Relaxed point defects in TiNb2NiCo2Si3 (P21/c)

Each is one defect in a periodic cell, named by the atoms that it adds and removes. Nearby atoms may have rearranged, and its site needn't be the most stable one. Unless it was free, the lattice is the bulk crystal's, which may come from another functional.

One Ti vacancy (Co16Nb16Ni8Si24Ti7, net moment 0.4 μB), relaxed in r2SCAN:
71
Lattice="-10.9125 0 -0.0084 -10.9119 6.9901 -6.1984 -21.8238 0 -12.3968" pbc="T T T"
Si -35.474 6.144 -16.896
Si -39.084 6.183 -16.886
Si -31.829 6.247 -16.947
Nb -37.291 4.757 -15.62
Ti -33.643 4.777 -15.627
Nb -30.015 4.758 -15.63
Co -35.469 6.53 -14.628
Co -28.19 6.542 -14.62
Ni -31.829 6.568 -14.62
Si -31.824 4.311 -13.805
Si -28.193 4.299 -13.793
Si -24.541 4.338 -13.803
Ni -33.658 3.071 -13.298
Co -29.98 3.059 -13.296
Co -26.356 3.052 -13.275
Nb -29.999 5.734 -12.53
Nb -26.378 5.716 -12.516
Ti -22.75 5.721 -12.518
Nb -28.158 1.268 -12.297
Nb -24.589 1.251 -12.28
Co -28.215 3.928 -11.528
Co -24.517 3.935 -11.538
Ni -20.926 3.928 -11.497
Si -30.081 2.576 -11.084
Si -22.682 2.595 -11.036
Si -26.365 2.71 -11.016
Si -24.543 6.142 -10.708
Si -28.201 6.192 -10.693
Si -20.915 6.163 -10.716
Ni -22.765 0.406 -10.158
Co -19.08 0.434 -10.154
Co -26.359 0.455 -10.171
Ti -22.751 4.732 -9.454
Nb -19.086 4.725 -9.46
Nb -26.383 4.772 -9.422
Nb -24.554 2.235 -9.195
Ti -20.888 2.215 -9.178
Nb -17.295 2.227 -9.208
Co -24.528 6.541 -8.453
Ni -20.92 6.575 -8.416
Co -17.307 6.551 -8.436
Si -22.739 0.818 -7.881
Si -19.099 0.842 -7.891
Si -15.457 0.815 -7.91
Si -20.915 4.334 -7.633
Si -17.287 4.295 -7.604
Si -13.634 4.338 -7.619
Co -19.114 3.048 -7.07
Ni -22.728 3.074 -7.099
Co -15.449 3.054 -7.071
Nb -19.058 5.726 -6.32
Nb -15.468 5.716 -6.327
Ti -11.871 5.714 -6.319
Ti -20.898 1.268 -6.082
Nb -17.269 1.27 -6.086
Nb -13.652 1.26 -6.069
Co -13.623 3.953 -5.351
Co -17.297 3.939 -5.341
Ni -10.006 3.939 -5.323
Si -19.106 2.654 -4.804
Si -15.455 2.694 -4.811
Si -11.816 2.678 -4.782
Co -15.448 0.444 -3.987
Ni -11.816 0.42 -3.974
Co -8.204 0.455 -3.942
Nb -13.635 2.226 -2.975
Ti -9.976 2.232 -2.982
Nb -6.373 2.212 -2.981
Si -4.543 0.787 -1.733
Si -11.777 0.845 -1.627
Si -8.246 0.876 -1.626

One Nb vacancy (Co16Nb15Ni8Si24Ti8), relaxed in r2SCAN:
71
Lattice="-10.9125 0 -0.0084 -10.9119 6.9901 -6.1984 -21.8238 0 -12.3968" pbc="T T T"
Si -39.13 6.186 -16.885
Si -31.816 6.167 -16.912
Si -35.466 6.261 -16.933
Nb -30 4.748 -15.623
Nb -37.264 4.776 -15.621
Ti -33.702 4.786 -15.625
Co -35.456 6.525 -14.653
Co -28.21 6.541 -14.62
Ni -31.811 6.566 -14.601
Si -31.838 4.323 -13.826
Si -28.188 4.293 -13.792
Si -24.55 4.313 -13.774
Co -30.025 3.042 -13.265
Ni -33.623 3.063 -13.296
Co -26.398 3.052 -13.299
Nb -29.99 5.722 -12.53
Nb -26.37 5.72 -12.513
Ti -22.765 5.723 -12.516
Ti -31.776 1.262 -12.293
Nb -28.211 1.264 -12.296
Co -28.175 3.918 -11.526
Ni -20.947 3.898 -11.51
Co -24.528 3.969 -11.51
Si -26.271 2.583 -11.108
Si -22.804 2.578 -11.058
Si -30.013 2.668 -11.001
Si -28.184 6.186 -10.693
Si -24.551 6.152 -10.688
Si -20.923 6.164 -10.72
Co -26.394 0.42 -10.166
Ni -22.707 0.41 -10.165
Co -19.114 0.464 -10.156
Nb -26.381 4.719 -9.463
Ti -22.755 4.731 -9.458
Nb -19.083 4.763 -9.432
Nb -24.576 2.22 -9.177
Ti -20.919 2.221 -9.209
Nb -17.237 2.225 -9.215
Co -17.273 6.547 -8.436
Co -24.538 6.56 -8.416
Ni -20.936 6.571 -8.424
Si -22.732 0.816 -7.879
Si -15.456 0.792 -7.9
Si -19.096 0.862 -7.898
Si -20.916 4.313 -7.64
Si -17.279 4.29 -7.61
Si -13.642 4.36 -7.615
Co -19.103 3.045 -7.06
Ni -22.738 3.075 -7.105
Co -15.442 3.052 -7.08
Nb -19.082 5.726 -6.344
Nb -15.511 5.71 -6.315
Ti -11.808 5.708 -6.327
Ti -20.895 1.27 -6.082
Nb -17.267 1.27 -6.082
Nb -13.649 1.261 -6.066
Co -13.622 3.996 -5.352
Co -17.28 3.942 -5.342
Ni -10.002 3.918 -5.321
Si -19.098 2.648 -4.793
Si -15.444 2.706 -4.819
Si -11.827 2.686 -4.785
Co -15.447 0.444 -3.951
Ni -11.821 0.423 -3.967
Co -8.194 0.45 -3.973
Nb -13.655 2.237 -2.98
Ti -10.016 2.216 -2.979
Nb -6.331 2.208 -2.983
Si -8.191 0.834 -1.725
Si -11.884 0.849 -1.598
Si -4.479 0.839 -1.618

One Co vacancy (Co15Nb16Ni8Si24Ti8), relaxed in r2SCAN:
71
Lattice="-10.9125 0 -0.0084 -10.9119 6.9901 -6.1984 -21.8238 0 -12.3968" pbc="T T T"
Si -39.102 6.193 -16.889
Si -35.458 6.152 -16.907
Si -31.829 6.169 -16.919
Nb -37.27 4.765 -15.611
Ti -33.688 4.761 -15.608
Nb -29.99 4.755 -15.638
Co -35.448 6.531 -14.647
Co -28.202 6.548 -14.625
Ni -31.826 6.565 -14.614
Si -31.812 4.319 -13.837
Si -28.203 4.31 -13.8
Si -24.554 4.288 -13.724
Co -30.019 3.048 -13.257
Co -26.405 3.033 -13.308
Ni -33.609 3.065 -13.327
Nb -29.998 5.73 -12.533
Nb -26.349 5.698 -12.505
Ti -22.752 5.709 -12.527
Ti -31.831 1.281 -12.274
Nb -28.15 1.282 -12.272
Nb -24.572 1.255 -12.268
Co -28.168 3.948 -11.54
Ni -20.95 3.921 -11.515
Si -30.007 2.66 -11.005
Si -22.813 2.725 -11.013
Si -26.28 2.774 -11.05
Si -24.552 6.13 -10.697
Si -28.203 6.196 -10.702
Si -20.912 6.17 -10.724
Co -26.363 0.448 -10.172
Ni -22.727 0.426 -10.182
Co -19.112 0.462 -10.148
Nb -26.41 4.803 -9.398
Ti -22.721 4.799 -9.386
Nb -19.084 4.754 -9.429
Nb -24.568 2.223 -9.198
Ti -20.899 2.217 -9.195
Nb -17.246 2.215 -9.2
Co -24.539 6.542 -8.443
Co -17.3 6.544 -8.43
Ni -20.908 6.565 -8.417
Si -22.734 0.816 -7.882
Si -15.448 0.782 -7.902
Si -19.098 0.854 -7.891
Si -20.911 4.307 -7.618
Si -17.283 4.281 -7.587
Si -13.637 4.328 -7.623
Co -19.107 3.04 -7.059
Co -15.443 3.042 -7.07
Ni -22.733 3.064 -7.087
Nb -19.078 5.732 -6.328
Nb -15.461 5.722 -6.318
Ti -11.849 5.722 -6.321
Ti -20.903 1.265 -6.084
Nb -17.26 1.269 -6.09
Nb -13.656 1.255 -6.061
Co -17.284 3.939 -5.333
Ni -10.007 3.919 -5.31
Co -13.627 3.95 -5.348
Si -19.098 2.648 -4.808
Si -15.452 2.7 -4.809
Si -11.824 2.674 -4.774
Co -15.456 0.447 -3.981
Ni -11.819 0.42 -3.986
Co -8.201 0.454 -3.949
Nb -13.656 2.235 -2.965
Ti -9.966 2.217 -2.989
Nb -6.369 2.225 -2.984
Si -11.812 0.819 -1.686
Si -4.554 0.791 -1.719
Si -8.185 0.851 -1.671

One Ni vacancy (Co16Nb16Ni7Si24Ti8), relaxed in r2SCAN:
71
Lattice="-10.9125 0 -0.0084 -10.9119 6.9901 -6.1984 -21.8238 0 -12.3968" pbc="T T T"
Si -35.459 6.146 -16.906
Si -39.108 6.194 -16.89
Si -31.827 6.174 -16.922
Nb -37.292 4.76 -15.629
Ti -33.652 4.759 -15.615
Nb -30.008 4.754 -15.619
Co -35.452 6.535 -14.641
Co -28.201 6.547 -14.625
Ni -31.833 6.552 -14.62
Si -31.823 4.26 -13.753
Si -28.185 4.31 -13.797
Si -24.557 4.34 -13.813
Co -29.98 3.027 -13.297
Ni -33.673 3.055 -13.324
Co -26.36 3.058 -13.263
Nb -30.036 5.697 -12.512
Nb -26.376 5.723 -12.52
Ti -22.738 5.696 -12.513
Ti -31.803 1.282 -12.284
Nb -28.215 1.286 -12.27
Nb -24.539 1.273 -12.261
Co -28.227 3.946 -11.538
Co -24.493 3.953 -11.545
Si -30.111 2.739 -11.033
Si -26.365 2.702 -11.017
Si -22.636 2.725 -11.009
Si -24.552 6.147 -10.713
Si -28.188 6.191 -10.7
Si -20.912 6.164 -10.699
Co -26.358 0.448 -10.165
Ni -22.736 0.42 -10.18
Co -19.105 0.464 -10.156
Nb -26.38 4.762 -9.424
Ti -22.778 4.789 -9.391
Nb -19.072 4.787 -9.407
Nb -24.55 2.227 -9.192
Ti -20.895 2.208 -9.193
Nb -17.295 2.214 -9.203
Co -24.548 6.532 -8.447
Co -17.28 6.544 -8.428
Ni -20.917 6.579 -8.402
Si -22.73 0.811 -7.876
Si -19.107 0.825 -7.885
Si -15.456 0.811 -7.911
Si -20.917 4.308 -7.637
Si -17.281 4.282 -7.593
Si -13.643 4.33 -7.6
Co -19.112 3.035 -7.058
Co -15.449 3.048 -7.07
Ni -22.734 3.067 -7.084
Nb -19.083 5.731 -6.331
Nb -15.471 5.723 -6.317
Ti -11.843 5.723 -6.318
Ti -20.892 1.266 -6.074
Nb -17.274 1.266 -6.088
Nb -13.653 1.258 -6.073
Co -17.294 3.94 -5.337
Co -13.627 3.947 -5.342
Ni -10.005 3.918 -5.317
Si -19.1 2.651 -4.794
Si -15.459 2.693 -4.822
Si -11.821 2.671 -4.773
Co -15.446 0.441 -3.966
Ni -11.826 0.424 -3.986
Co -8.185 0.456 -3.96
Nb -13.672 2.229 -2.983
Ti -9.981 2.223 -2.975
Nb -6.344 2.226 -2.983
Si -11.831 0.817 -1.689
Si -8.177 0.837 -1.703
Si -4.545 0.808 -1.686

One Si vacancy (Co16Nb16Ni8Si23Ti8), relaxed in r2SCAN:
71
Lattice="-10.9125 0 -0.0084 -10.9119 6.9901 -6.1984 -21.8238 0 -12.3968" pbc="T T T"
Si -35.444 6.141 -16.932
Si -39.129 6.177 -16.93
Si -31.833 6.16 -16.904
Nb -37.293 4.774 -15.629
Ti -33.674 4.764 -15.613
Nb -29.994 4.759 -15.618
Co -35.449 6.537 -14.655
Co -28.195 6.543 -14.645
Ni -31.83 6.574 -14.617
Si -31.828 4.319 -13.814
Si -28.193 4.292 -13.786
Si -24.55 4.339 -13.797
Co -26.359 3.049 -13.265
Ni -33.64 3.073 -13.272
Co -30.025 3.038 -13.247
Nb -29.995 5.732 -12.527
Nb -26.382 5.726 -12.523
Ti -22.753 5.727 -12.517
Ti -31.8 1.257 -12.281
Nb -28.193 1.265 -12.289
Nb -24.553 1.26 -12.272
Co -28.208 3.946 -11.525
Co -24.536 3.95 -11.532
Ni -20.913 3.924 -11.481
Si -30.019 2.66 -10.975
Si -26.367 2.693 -11.013
Si -22.718 2.688 -10.948
Si -28.189 6.203 -10.709
Si -24.552 6.155 -10.721
Si -20.909 6.159 -10.71
Co -26.364 0.434 -10.18
Ni -22.727 0.427 -10.193
Co -19.117 0.45 -10.172
Nb -26.378 4.759 -9.404
Ti -22.759 4.819 -9.386
Nb -19.068 4.797 -9.389
Nb -24.562 2.231 -9.173
Nb -17.261 2.218 -9.186
Ti -20.871 2.3 -9.077
Co -24.532 6.522 -8.458
Ni -20.921 6.587 -8.458
Co -17.293 6.531 -8.443
Si -22.724 0.821 -7.896
Si -19.102 0.828 -7.911
Si -15.453 0.796 -7.913
Si -17.317 4.258 -7.562
Si -13.595 4.306 -7.58
Co -15.447 3.05 -7.069
Ni -22.595 3.085 -7.116
Co -19.274 3.055 -7.127
Nb -19.203 5.667 -6.378
Ti -11.73 5.659 -6.356
Nb -15.464 5.715 -6.327
Ti -20.896 1.276 -6.071
Nb -17.296 1.296 -6.104
Nb -13.632 1.277 -6.085
Co -17.28 3.939 -5.322
Co -13.629 3.948 -5.332
Ni -10.009 3.932 -5.308
Si -19.109 2.673 -4.815
Si -15.452 2.686 -4.812
Si -11.814 2.683 -4.785
Co -15.446 0.442 -3.974
Ni -11.819 0.437 -3.994
Co -8.191 0.475 -3.971
Nb -13.647 2.235 -2.974
Ti -9.981 2.234 -2.984
Nb -6.367 2.223 -2.986
Si -11.815 0.81 -1.68
Si -8.194 0.831 -1.702
Si -4.542 0.798 -1.711
